Relaxed structures: P-6m2 GaSe(0001) on P21/c LaVO4(001)

4 cells of GaSe(0001) on 1 of LaVO4(001), with [10-10] along [100]; the film is strained by +3.0% and −3.5% in the plane and +0.3% along its normal. The learned potential PET-MAD placed the film on the substrate, for up to three pairs of terminations. DFT then relaxed up to 6 Å on each side of the interface, with the rest of the substrate held and the rest of the film rigid, and the same atoms of each slab alone.

The interface (32 Ga, 12 La, 48 O, 32 Se and 12 V atoms), relaxed in r2SCAN+rVV10:
136
Lattice="6.707 0 0 0 7.2579 0 0 0 64.8" pbc="T T F"
O 3.799 4.621 6.872
O 3.355 1.456 7.465
O 1.444 6.176 7.542
V 2.485 4.872 7.908
O 1.301 3.582 8.095
La 5.758 4.83 8.283
O 5.638 7.222 8.322
La 1.194 1.166 8.632
V 4.459 1.186 8.666
O 5.48 2.527 9.063
O 3.42 5.187 9.326
O 3.435 0.877 10.008
O 1.069 6.583 10.287
O 5.733 4.795 10.814
O 0.88 2.116 10.867
V 6.675 6.089 11.462
La 3.283 6.136 11.556
O 3.135 3.654 11.797
O 5.528 0.034 11.877
La 5.341 2.502 11.955
V 1.964 2.448 12.14
O 2.899 1.128 12.706
O 1.052 5.652 12.682
O 0.87 2.857 13.366
O 5.294 4.401 13.586
O 3.265 6.13 14.246
O 5.112 1.606 14.27
V 4.216 4.827 14.828
La 0.826 4.766 14.989
O 0.661 7.24 15.132
O 3.056 3.611 15.21
La 2.89 1.137 15.352
V 6.207 1.198 15.513
O 0.452 2.501 16.095
O 5.312 5.235 16.071
O 5.13 0.772 16.755
O 2.847 6.486 16.975
O 0.817 4.757 17.635
O 2.665 2.023 17.659
V 1.769 6.06 18.217
La 5.086 6.121 18.378
O 4.921 3.647 18.521
O 0.608 0.018 18.599
La 0.443 2.492 18.742
V 3.76 2.431 18.902
O 4.712 1.128 19.484
O 2.865 5.652 19.46
O 2.682 2.857 20.145
O 0.4 4.401 20.364
O 0.217 1.606 21.049
O 5.077 6.13 21.025
V 6.028 4.82 21.598
La 2.657 4.778 21.778
O 4.864 3.607 21.945
O 2.457 7.253 21.878
La 4.698 1.106 22.148
V 1.292 1.191 22.283
O 2.188 2.515 22.927
O 0.421 5.182 22.859
O 0.188 0.676 23.452
O 4.512 6.319 23.714
O 4.51 2.03 24.374
O 2.489 4.73 24.793
La 0.095 6.094 25.119
V 3.525 6.081 25.094
O 2.35 0.062 25.387
La 2.158 2.432 25.491
O 6.619 3.68 25.553
V 5.462 2.379 25.756
O 6.524 1.098 26.157
O 4.652 5.882 26.299
O 4.181 2.642 26.829
Se 1.839 6.098 29.026
Se 5.212 0.638 29.069
Se 1.833 2.47 29.052
Se 5.238 4.309 29.074
Ga 3.024 0.645 30.191
Ga 6.333 2.468 30.22
Ga 3.028 4.295 30.183
Ga 6.365 6.106 30.246
Ga 3.003 0.658 32.634
Ga 6.368 2.471 32.645
Ga 3.008 4.288 32.63
Ga 6.374 6.104 32.658
Se 5.209 0.658 33.801
Se 1.855 2.473 33.801
Se 5.209 4.287 33.801
Se 1.855 6.102 33.801
Se 0.716 0.662 37.084
Se 4.069 2.477 37.084
Se 0.716 4.291 37.084
Se 4.069 6.106 37.084
Ga 5.227 0.662 38.244
Ga 1.873 2.476 38.244
Ga 5.227 4.291 38.244
Ga 1.873 6.105 38.244
Ga 5.227 0.661 40.677
Ga 1.873 2.475 40.677
Ga 5.227 4.29 40.677
Ga 1.873 6.104 40.677
Se 0.717 0.661 41.839
Se 4.071 2.476 41.839
Se 0.717 4.29 41.839
Se 4.071 6.105 41.839
Se 5.207 0.662 45.122
Se 1.854 2.477 45.122
Se 5.207 4.291 45.122
Se 1.854 6.106 45.122
Ga 3.009 0.662 46.281
Ga 6.363 2.476 46.281
Ga 3.009 4.291 46.281
Ga 6.363 6.105 46.281
Ga 3.009 0.658 48.712
Ga 6.363 2.473 48.712
Ga 3.009 4.287 48.712
Ga 6.363 6.101 48.712
Se 5.209 0.658 49.874
Se 1.855 2.473 49.874
Se 5.209 4.287 49.874
Se 1.855 6.102 49.874
Se 0.716 0.662 53.157
Se 4.069 2.477 53.157
Se 0.716 4.291 53.157
Se 4.069 6.106 53.157
Ga 5.227 0.661 54.317
Ga 1.873 2.476 54.317
Ga 5.227 4.29 54.317
Ga 1.873 6.105 54.317
Ga 5.228 0.66 56.757
Ga 1.875 2.474 56.757
Ga 5.228 4.288 56.757
Ga 1.875 6.103 56.757
Se 0.718 0.661 57.92
Se 4.071 2.475 57.92
Se 0.718 4.29 57.92
Se 4.071 6.104 57.92

The strained slab of P-6m2 GaSe(0001) alone (32 Ga and 32 Se atoms), relaxed in r2SCAN+rVV10:
64
Lattice="6.707 0 0 0 7.2579 0 0 0 43.2" pbc="T T F"
Se 5.22 0.662 7.16
Se 1.866 2.477 7.16
Se 5.22 4.292 7.159
Se 1.867 6.106 7.16
Ga 3.023 0.662 8.322
Ga 6.375 2.476 8.322
Ga 3.022 4.29 8.323
Ga 6.376 6.105 8.321
Ga 3.025 0.662 10.76
Ga 6.379 2.476 10.76
Ga 3.025 4.29 10.76
Ga 6.379 6.105 10.759
Se 5.222 0.663 11.921
Se 1.868 2.477 11.921
Se 5.222 4.292 11.921
Se 1.868 6.106 11.921
Se 0.729 0.666 15.205
Se 4.082 2.481 15.205
Se 0.729 4.295 15.205
Se 4.082 6.11 15.205
Ga 5.239 0.666 16.364
Ga 1.886 2.481 16.364
Ga 5.239 4.295 16.364
Ga 1.886 6.11 16.364
Ga 5.24 0.665 18.797
Ga 1.886 2.48 18.797
Ga 5.24 4.294 18.797
Ga 1.886 6.108 18.797
Se 0.73 0.666 19.959
Se 4.083 2.48 19.959
Se 0.73 4.295 19.959
Se 4.083 6.109 19.959
Se 5.22 0.667 23.243
Se 1.867 2.481 23.243
Se 5.22 4.296 23.243
Se 1.867 6.11 23.243
Ga 3.022 0.666 24.401
Ga 6.376 2.481 24.401
Ga 3.022 4.295 24.401
Ga 6.376 6.11 24.401
Ga 3.022 0.662 26.833
Ga 6.376 2.477 26.833
Ga 3.022 4.291 26.833
Ga 6.376 6.106 26.833
Se 5.222 0.663 27.994
Se 1.868 2.477 27.994
Se 5.222 4.292 27.994
Se 1.868 6.106 27.994
Se 0.729 0.666 31.278
Se 4.082 2.481 31.278
Se 0.729 4.295 31.278
Se 4.082 6.11 31.278
Ga 5.24 0.666 32.438
Ga 1.886 2.48 32.438
Ga 5.24 4.295 32.438
Ga 1.886 6.109 32.438
Ga 5.241 0.664 34.877
Ga 1.888 2.478 34.877
Ga 5.241 4.293 34.877
Ga 1.888 6.107 34.877
Se 0.73 0.665 36.041
Se 4.084 2.479 36.041
Se 0.73 4.294 36.041
Se 4.084 6.108 36.041

The interface (32 Ga, 12 La, 48 O, 32 Se and 12 V atoms), relaxed in r2SCAN+rVV10:
136
Lattice="6.707 0 0 0 7.2579 0 0 0 64.8" pbc="T T F"
O 3.799 4.621 6.87
O 3.355 1.456 7.463
O 1.444 6.176 7.541
V 2.485 4.872 7.906
O 1.301 3.582 8.094
La 5.758 4.83 8.281
O 5.638 7.222 8.321
La 1.194 1.166 8.63
V 4.459 1.186 8.665
O 5.48 2.527 9.062
O 3.42 5.187 9.324
O 3.435 0.877 10.006
O 1.069 6.583 10.285
O 5.733 4.795 10.812
O 0.88 2.116 10.865
V 6.675 6.089 11.461
La 3.283 6.136 11.554
O 3.135 3.654 11.795
O 5.528 0.034 11.876
La 5.341 2.502 11.953
V 1.964 2.448 12.138
O 2.899 1.128 12.704
O 1.052 5.652 12.68
O 0.87 2.857 13.364
O 5.294 4.401 13.584
O 3.265 6.13 14.244
O 5.112 1.606 14.268
V 4.216 4.827 14.826
La 0.826 4.766 14.987
O 0.661 7.24 15.13
O 3.056 3.611 15.208
La 2.89 1.137 15.351
V 6.207 1.198 15.511
O 0.452 2.501 16.093
O 5.312 5.235 16.07
O 5.13 0.772 16.754
O 2.847 6.486 16.973
O 0.817 4.757 17.634
O 2.665 2.023 17.658
V 1.769 6.06 18.215
La 5.086 6.121 18.376
O 4.921 3.647 18.519
O 0.608 0.018 18.597
La 0.443 2.492 18.74
V 3.76 2.431 18.901
O 4.712 1.128 19.483
O 2.865 5.652 19.459
O 2.682 2.857 20.143
O 0.4 4.401 20.363
O 0.217 1.606 21.047
O 5.077 6.13 21.023
V 6.028 4.82 21.597
La 2.658 4.777 21.776
O 4.865 3.607 21.943
O 2.458 7.252 21.876
La 4.699 1.105 22.146
V 1.293 1.19 22.281
O 2.19 2.514 22.926
O 0.423 5.18 22.857
O 0.189 0.674 23.45
O 4.514 6.317 23.712
O 4.513 2.027 24.373
O 2.492 4.727 24.791
La 0.099 6.091 25.117
V 3.529 6.078 25.093
O 2.353 0.059 25.386
La 2.163 2.429 25.49
O 6.624 3.678 25.551
V 5.467 2.376 25.754
O 6.53 1.096 26.154
O 4.656 5.878 26.297
O 4.187 2.638 26.828
Se 1.864 6.083 29.025
Se 5.236 0.624 29.069
Se 1.857 2.455 29.052
Se 5.263 4.294 29.073
Ga 3.049 0.63 30.191
Ga 6.358 2.454 30.221
Ga 3.053 4.279 30.183
Ga 6.39 6.091 30.246
Ga 3.033 0.642 32.633
Ga 6.397 2.456 32.645
Ga 3.037 4.272 32.629
Ga 6.403 6.089 32.657
Se 5.238 0.643 33.801
Se 1.884 2.458 33.801
Se 5.238 4.272 33.801
Se 1.884 6.087 33.801
Se 3.021 0.644 37.084
Se 6.374 2.459 37.084
Se 3.021 4.273 37.084
Se 6.374 6.088 37.084
Ga 0.823 0.644 38.243
Ga 4.176 2.458 38.243
Ga 0.823 4.273 38.243
Ga 4.176 6.087 38.243
Ga 0.823 0.64 40.674
Ga 4.176 2.454 40.674
Ga 0.823 4.269 40.674
Ga 4.176 6.083 40.674
Se 3.022 0.64 41.836
Se 6.376 2.455 41.836
Se 3.022 4.269 41.836
Se 6.376 6.084 41.836
Se 5.236 0.644 45.119
Se 1.883 2.458 45.119
Se 5.236 4.273 45.119
Se 1.883 6.087 45.119
Ga 3.04 0.644 46.279
Ga 6.393 2.458 46.279
Ga 3.04 4.273 46.279
Ga 6.393 6.087 46.279
Ga 3.04 0.642 48.712
Ga 6.394 2.457 48.712
Ga 3.04 4.271 48.712
Ga 6.394 6.086 48.712
Se 5.238 0.643 49.874
Se 1.884 2.458 49.874
Se 5.238 4.272 49.874
Se 1.884 6.087 49.874
Se 3.021 0.644 53.157
Se 6.374 2.459 53.157
Se 3.021 4.273 53.157
Se 6.374 6.088 53.157
Ga 0.824 0.644 54.318
Ga 4.177 2.458 54.318
Ga 0.824 4.272 54.318
Ga 4.177 6.087 54.318
Ga 0.827 0.641 56.757
Ga 4.181 2.456 56.757
Ga 0.827 4.27 56.757
Ga 4.181 6.085 56.757
Se 3.024 0.642 57.921
Se 6.377 2.457 57.921
Se 3.024 4.271 57.921
Se 6.377 6.086 57.921

The strained slab of P-6m2 GaSe(0001) alone (32 Ga and 32 Se atoms), relaxed in r2SCAN+rVV10:
64
Lattice="6.707 0 0 0 7.2579 0 0 0 43.2" pbc="T T F"
Se 5.251 0.643 7.159
Se 1.897 2.458 7.159
Se 5.252 4.272 7.16
Se 1.897 6.086 7.159
Ga 3.052 0.643 8.322
Ga 6.406 2.456 8.323
Ga 3.053 4.271 8.322
Ga 6.406 6.087 8.322
Ga 3.059 0.643 10.76
Ga 6.413 2.457 10.761
Ga 3.06 4.272 10.759
Ga 6.412 6.086 10.76
Se 5.255 0.644 11.921
Se 1.902 2.458 11.921
Se 5.255 4.273 11.921
Se 1.902 6.087 11.921
Se 3.038 0.645 15.204
Se 6.392 2.459 15.204
Se 3.038 4.274 15.204
Se 6.392 6.088 15.204
Ga 0.84 0.644 16.363
Ga 4.194 2.459 16.363
Ga 0.84 4.274 16.363
Ga 4.194 6.088 16.363
Ga 0.84 0.641 18.795
Ga 4.194 2.455 18.795
Ga 0.84 4.27 18.795
Ga 4.194 6.084 18.795
Se 3.04 0.641 19.956
Se 6.393 2.456 19.956
Se 3.04 4.27 19.956
Se 6.393 6.085 19.956
Se 5.254 0.645 23.239
Se 1.9 2.459 23.239
Se 5.254 4.274 23.239
Se 1.9 6.088 23.239
Ga 3.058 0.644 24.399
Ga 6.411 2.459 24.399
Ga 3.058 4.273 24.399
Ga 6.411 6.088 24.399
Ga 3.058 0.643 26.832
Ga 6.412 2.458 26.832
Ga 3.058 4.272 26.832
Ga 6.412 6.087 26.832
Se 5.255 0.644 27.994
Se 1.902 2.458 27.994
Se 5.255 4.273 27.994
Se 1.902 6.087 27.994
Se 3.038 0.645 31.277
Se 6.392 2.459 31.277
Se 3.038 4.274 31.277
Se 6.392 6.088 31.277
Ga 0.841 0.644 32.438
Ga 4.195 2.459 32.438
Ga 0.841 4.273 32.438
Ga 4.195 6.088 32.438
Ga 0.845 0.642 34.877
Ga 4.199 2.457 34.877
Ga 0.845 4.271 34.877
Ga 4.199 6.086 34.877
Se 3.041 0.643 36.041
Se 6.395 2.458 36.041
Se 3.041 4.272 36.041
Se 6.395 6.087 36.041
